Relaxed point defects in TiNb3Al8 (P4/mmm)

Each is one defect in a periodic cell, named by the atoms that it adds and removes. Nearby atoms may have rearranged, and its site needn't be the most stable one. Unless it was free, the lattice is the bulk crystal's, which may come from another functional.

One interstitial H atom (Al96HNb36Ti12, net moment 3.2 μB), relaxed in r2SCAN with the lattice free:
145
Lattice="7.6973 0 0 7.6973 7.6973 0 -19.2432 -19.2432 38.9119" pbc="T T T"
H 0.001 0.001 0.392
Al 1.926 1.925 2.093
Al 5.774 1.925 2.093
Al 5.774 5.773 2.093
Al 9.624 5.773 2.093
Nb 3.85 0.001 2.347
Nb 7.699 3.849 2.347
Nb 0.001 0.001 2.365
Nb 3.85 3.849 2.352
Al 0.001 -1.926 4.459
Al 3.85 -1.924 4.458
Al 1.928 0.001 4.459
Al 5.772 0.001 4.459
Al 3.85 1.925 4.458
Al 7.699 1.927 4.459
Al 5.774 3.849 4.458
Al 9.623 3.849 4.458
Al 0.001 0.001 6.562
Al 3.85 0.001 6.566
Al 3.85 3.849 6.56
Al 7.699 3.849 6.566
Nb -1.923 -1.924 6.658
Nb 1.926 -1.924 6.658
Nb 1.926 1.925 6.658
Nb 5.774 1.925 6.658
Al -1.923 -3.848 8.766
Al 1.926 -3.848 8.766
Al 0.001 -1.923 8.766
Al 3.85 -1.924 8.766
Al 1.925 0.001 8.766
Al 5.775 0.001 8.766
Al 3.85 1.925 8.766
Al 7.699 1.925 8.766
Nb -3.847 -3.848 10.945
Nb 0.001 -3.848 10.945
Al -1.923 -1.924 10.882
Al 1.926 -1.924 10.882
Nb 0.001 0.001 10.946
Nb 3.85 0.001 10.945
Al 1.926 1.925 10.882
Al 5.774 1.925 10.882
Al -3.847 -5.773 13.052
Al 0.001 -5.772 13.052
Al -1.923 -3.848 13.052
Al 1.926 -3.848 13.052
Al 0.001 -1.924 13.052
Al 3.85 -1.924 13.052
Al 1.926 0.001 13.052
Al 5.774 0.001 13.052
Nb -5.772 -5.772 15.227
Nb -1.923 -5.772 15.227
Al -3.847 -3.848 15.201
Al 0.001 -3.848 15.201
Nb -1.923 -1.924 15.227
Nb 1.926 -1.924 15.227
Al 0.001 0.001 15.201
Al 3.85 0.001 15.201
Al -5.772 -7.697 17.339
Al -1.923 -7.697 17.339
Al -3.847 -5.772 17.339
Al 0.001 -5.772 17.339
Al -1.923 -3.848 17.339
Al 1.926 -3.848 17.339
Al 0.001 -1.924 17.339
Al 3.85 -1.924 17.339
Nb -7.696 -7.697 19.451
Nb -3.847 -7.697 19.451
Ti -5.772 -5.772 19.451
Ti -1.923 -5.772 19.451
Nb -3.847 -3.848 19.451
Nb 0.001 -3.848 19.451
Ti -1.923 -1.924 19.451
Ti 1.926 -1.924 19.451
Al -7.696 -9.621 21.563
Al -3.847 -9.621 21.563
Al -5.772 -7.697 21.563
Al -1.923 -7.697 21.563
Al -3.847 -5.772 21.563
Al 0.001 -5.772 21.563
Al -1.923 -3.848 21.563
Al 1.926 -3.848 21.563
Al -11.545 -11.545 23.701
Al -7.696 -11.545 23.701
Nb -9.62 -9.621 23.674
Nb -5.772 -9.621 23.674
Al -7.696 -7.697 23.701
Al -3.847 -7.697 23.701
Nb -5.772 -5.772 23.674
Nb -1.923 -5.772 23.674
Al -9.62 -11.545 25.85
Al -5.772 -11.545 25.85
Al -7.696 -9.621 25.85
Al -3.847 -9.621 25.85
Al -5.772 -7.697 25.85
Al -1.923 -7.697 25.85
Al -3.847 -5.772 25.85
Al 0.001 -5.772 25.85
Al -13.469 -13.47 28.02
Al -9.62 -13.47 28.02
Nb -11.545 -11.545 27.955
Nb -7.696 -11.545 27.956
Al -9.62 -9.621 28.02
Al -5.772 -9.621 28.02
Nb -7.696 -7.697 27.956
Nb -3.847 -7.697 27.956
Al -11.545 -13.47 30.135
Al -7.696 -13.47 30.136
Al -9.62 -11.545 30.135
Al -5.772 -11.545 30.135
Al -7.696 -9.621 30.136
Al -3.847 -9.621 30.135
Al -5.772 -7.697 30.136
Al -1.923 -7.697 30.136
Nb -13.469 -13.47 32.243
Nb -9.62 -13.47 32.243
Nb -9.62 -9.621 32.243
Nb -5.772 -9.621 32.243
Al -15.393 -15.394 32.34
Al -11.545 -15.394 32.342
Al -11.545 -11.545 32.335
Al -7.696 -11.545 32.342
Al -13.47 -15.394 34.444
Al -9.619 -15.394 34.444
Al -11.545 -13.469 34.445
Al -7.696 -13.471 34.444
Al -9.621 -11.545 34.445
Al -5.771 -11.545 34.445
Al -7.696 -9.62 34.444
Al -3.847 -9.622 34.445
Nb -11.545 -11.545 36.537
Nb -15.393 -15.394 36.55
Nb -11.545 -15.394 36.555
Nb -7.696 -11.545 36.555
Al -17.319 -17.32 36.806
Al -13.467 -17.32 36.806
Al -13.467 -13.468 36.806
Al -9.622 -13.468 36.806
Ti -15.393 -17.305 38.906
Ti -11.545 -17.272 38.897
Ti -13.482 -15.394 38.906
Ti -9.607 -15.394 38.906
Ti -11.545 -13.516 38.897
Ti -7.696 -13.483 38.906
Ti -9.574 -11.545 38.897
Ti -5.818 -11.545 38.897
